Relaxed surfaces of Cu2CdGeS4 (I-42m)

Miller indices refer to the conventional cell with roughly a = 5.5 Å, c = 10.5 Å. A slab's termination, or an adsorbate's site, needn't be the most stable one. Unless it was free, the lattice is the bulk crystal's, which may come from another functional.

A (001) slab (3 Cd, 6 Cu, 3 Ge and 12 S atoms), relaxed in r2SCAN:
24
Lattice="5.4948 0 0 0 5.4948 0 0 0 30.0917" pbc="T T F"
Cu 0 2.747 8.202
S 3.856 1.416 8.366
S 1.639 4.079 8.366
Cd 0 0 9.759
Ge 2.747 2.747 9.811
S 1.495 1.501 11.211
S 4 3.994 11.211
Cu 2.747 0 12.424
Cu 0 2.747 12.426
S 4.248 1.245 13.645
S 1.246 4.249 13.645
Ge 0 0 15.046
Cd 2.747 2.747 15.046
S 1.246 1.245 16.447
S 4.248 4.249 16.447
Cu 2.747 0 17.667
Cu 0 2.747 17.666
S 4 1.501 18.88
S 1.495 3.994 18.88
Cd 0 0 20.332
Ge 2.747 2.747 20.281
S 1.639 1.416 21.725
S 3.856 4.079 21.725
Cu 0 2.747 21.889

A (001) slab (3 Cd, 6 Cu, 3 Ge and 12 S atoms), relaxed in r2SCAN with the first 8 atoms held:
24
Lattice="5.4948 0 0 0 5.4948 0 0 0 28.8743" pbc="T T F"
Cu 2.747 0 12.427
Cu 0 2.747 12.427
S 3.993 1.502 13.645
S 1.502 3.993 13.645
Cd 0 0 15.046
Ge 2.747 2.747 15.046
S 1.502 1.502 16.447
S 3.993 3.993 16.447
Cu 2.747 0 7.43
Cu 0 2.747 7.43
S 4.087 1.408 8.123
S 1.408 4.087 8.123
Ge 0 0 9.689
Cd 2.747 2.747 9.881
S 1.249 1.249 11.203
S 4.246 4.246 11.203
Cu 2.747 0 17.73
Cu 0 2.747 17.73
S 4.239 1.256 18.88
S 1.256 4.239 18.88
Ge 0 0 20.352
Cd 2.747 2.747 20.456
S 1.216 1.216 21.677
S 4.279 4.279 21.677
